Relaxed structures from a DFT study of the gas-phase reaction Hf(MeCp)2(CH3)2 + B(OH)(OSiH3)2 → Hf(OB(OSiH3)2)(MeCp)(CH3)2 + MeCpH; second reactant: a molecular model of boron's hydroxyl, surface modeled: silica, MeCpH: 1-methylcyclopentadiene

They can include metastable forms and fragments. Learned potentials proposed many of the starting structures.

A free molecule (1 B, 8 C, 19 H, 1 Hf, 3 O and 2 Si atoms, singlet), relaxed in ωB97X-D3(BJ):
34
pbc="F F F"
Hf 0.941 0.024 -0.488
C 2.495 -1.556 -0.268
H 2.087 -2.575 -0.147
H 3.194 -1.582 -1.123
H 3.093 -1.335 0.637
C 2.139 1.88 -0.772
H 1.53 2.788 -0.929
H 2.745 2.047 0.139
H 2.841 1.805 -1.622
C -2.561 -0.337 -0.502
H -3.485 -0.515 -1.074
H -2.667 0.632 0.008
H -2.488 -1.123 0.264
C -1.366 -0.349 -1.416
C -0.585 -1.481 -1.769
H -0.731 -2.494 -1.39
C 0.423 -1.072 -2.684
H 1.181 -1.716 -3.128
C 0.28 0.321 -2.89
H 0.907 0.948 -3.523
C -0.815 0.766 -2.101
H -1.17 1.795 -2.024
O 0.151 0.206 1.3
B -0.773 0.26 2.303
O -1.123 -0.876 2.987
Si -0.444 -2.356 2.699
H 1.011 -2.342 2.987
H -1.129 -3.329 3.581
H -0.65 -2.754 1.28
O -1.365 1.45 2.64
Si -0.989 2.89 1.918
H 0.43 3.252 2.154
H -1.882 3.917 2.503
H -1.228 2.813 0.451
